Relaxed structures: P63/mmc Hf(0001) on P-6m2 GaSe(0001)

4 cells of Hf(0001) on 3 of GaSe(0001), with [2-1-10] along [1-100]; the film is strained by +2.3% and +2.3% in the plane and −0.8% along its normal. The learned potential PET-MAD placed the film on the substrate, for up to three pairs of terminations. DFT then relaxed up to 6 Å on each side of the interface, with the rest of the substrate held and the rest of the film rigid, and the same atoms of each slab alone.

The interface (Ga24Hf20Se24), relaxed in r2SCAN+rVV10:
68
Lattice="0 6.5122 0 -5.6397 -3.2561 0 0 0 56" pbc="T T F"
Se -3.761 -2.167 7.593
Se -1.881 1.089 7.593
Se -0.001 4.345 7.593
Ga -3.762 0.003 8.755
Ga -0.002 0.003 8.755
Ga -1.882 3.259 8.755
Ga -3.759 0 11.196
Ga -5.639 3.256 11.196
Ga -1.879 3.256 11.196
Se -3.76 -2.171 12.357
Se -1.88 1.085 12.357
Se 0 4.341 12.357
Se -3.76 0 15.624
Se 0 0 15.624
Se -1.88 3.256 15.624
Ga -1.88 -1.085 16.781
Ga -3.76 2.171 16.781
Ga 0 2.171 16.781
Ga -1.88 -1.085 19.212
Ga -3.76 2.171 19.212
Ga 0 2.171 19.212
Se -3.76 0 20.37
Se 0 0 20.37
Se -1.88 3.256 20.37
Se -3.76 -2.171 23.637
Se -1.88 1.085 23.637
Se 0 4.341 23.637
Ga -3.76 0 24.795
Ga 0 0 24.795
Ga -1.88 3.256 24.795
Ga -3.76 0 27.227
Ga 0 0 27.227
Ga -1.88 3.256 27.227
Se -3.76 -2.171 28.385
Se -1.88 1.085 28.385
Se 0 4.341 28.385
Se -3.76 0 31.652
Se 0 0 31.652
Se -1.88 3.256 31.652
Ga -3.728 2.122 32.703
Ga -1.852 5.418 32.731
Ga -0.037 2.214 33.079
Ga -4.071 3.092 34.853
Ga -2.753 -1.039 34.98
Ga -5.137 -1.205 35.693
Se -2.004 3.564 36.54
Se -1.856 0.48 36.619
Se -4.857 1.795 36.691
Hf -2.983 -1.308 38.41
Hf -0.087 0.298 38.492
Hf -2.976 1.941 38.487
Hf -0.129 3.434 38.468
Hf -3.907 0.263 40.88
Hf -1.085 1.88 40.907
Hf -3.893 3.561 40.893
Hf -1.09 5.14 40.853
Hf -2.964 -1.361 43.377
Hf -0.144 0.267 43.377
Hf -2.964 1.895 43.377
Hf -0.144 3.523 43.377
Hf -3.906 0.262 45.926
Hf -1.086 1.89 45.926
Hf -3.906 3.518 45.926
Hf -1.086 5.146 45.926
Hf -2.968 -1.372 48.312
Hf -0.148 0.256 48.312
Hf -2.968 1.884 48.312
Hf -0.148 3.512 48.312

The strained slab of P63/mmc Hf(0001) alone (Hf20), relaxed in r2SCAN+rVV10:
20
Lattice="0 6.5122 0 -5.6397 -3.2561 0 0 0 23.04" pbc="T T F"
Hf -2.961 -1.394 6.658
Hf -0.141 0.235 6.659
Hf -2.961 1.863 6.659
Hf -0.142 3.49 6.659
Hf -3.905 0.228 8.991
Hf -1.085 1.856 8.992
Hf -3.905 3.484 8.991
Hf -1.085 5.112 8.991
Hf -2.963 -1.397 11.519
Hf -0.143 0.231 11.519
Hf -2.963 1.86 11.519
Hf -0.143 3.487 11.519
Hf -3.904 0.226 14.068
Hf -1.084 1.854 14.068
Hf -3.904 3.482 14.068
Hf -1.084 5.11 14.068
Hf -2.967 -1.408 16.454
Hf -0.147 0.22 16.454
Hf -2.967 1.848 16.454
Hf -0.147 3.476 16.454

The interface (Ga24Hf20Se24), relaxed in r2SCAN+rVV10:
68
Lattice="0 6.5122 0 -5.6397 -3.2561 0 0 0 56" pbc="T T F"
Se -3.761 0.003 7.593
Se -0.001 0.003 7.593
Se -1.881 3.259 7.593
Ga -1.882 -1.083 8.755
Ga -3.762 2.173 8.755
Ga -0.002 2.173 8.755
Ga -5.639 -1.085 11.195
Ga -3.759 2.171 11.195
Ga -1.879 5.427 11.195
Se -3.76 0 12.356
Se 0 0 12.356
Se -1.88 3.256 12.356
Se -3.76 -2.171 15.623
Se -1.88 1.085 15.623
Se 0 4.341 15.623
Ga -3.76 0 16.781
Ga 0 0 16.781
Ga -1.88 3.256 16.781
Ga -3.76 0 19.213
Ga 0 0 19.213
Ga -1.88 3.256 19.213
Se -3.76 -2.171 20.372
Se -1.88 1.085 20.372
Se 0 4.341 20.372
Se -3.76 0 23.638
Se 0 0 23.638
Se -1.88 3.256 23.638
Ga -1.88 -1.085 24.796
Ga -3.76 2.171 24.796
Ga 0 2.171 24.796
Ga -1.88 -1.085 27.227
Ga -3.76 2.171 27.227
Ga 0 2.171 27.227
Se -3.76 0 28.384
Se 0 0 28.384
Se -1.88 3.256 28.384
Se -3.76 -2.171 31.651
Se -1.88 1.085 31.651
Se 0 4.341 31.651
Ga -5.612 3.247 32.73
Ga -1.848 3.207 32.703
Ga -3.796 0.045 33.08
Ga -2.182 4.182 34.85
Ga -0.87 0.048 34.98
Ga -3.256 -0.115 35.696
Se -0.119 4.657 36.542
Se -5.612 -1.681 36.613
Se -2.975 2.89 36.689
Hf -1.1 -0.214 38.408
Hf -3.845 -1.864 38.49
Hf -3.885 1.272 38.467
Hf -1.093 3.034 38.486
Hf -4.841 -0.282 40.905
Hf -2.023 1.357 40.879
Hf -4.846 2.978 40.852
Hf -2.01 4.655 40.891
Hf -3.901 -1.895 43.375
Hf -1.081 -0.267 43.375
Hf -3.901 1.361 43.375
Hf -1.081 2.989 43.375
Hf -4.842 -0.273 45.924
Hf -2.022 1.355 45.924
Hf -4.842 2.983 45.924
Hf -2.022 4.611 45.924
Hf -3.905 -1.907 48.311
Hf -1.085 -0.278 48.311
Hf -3.905 1.35 48.311
Hf -1.085 2.978 48.311
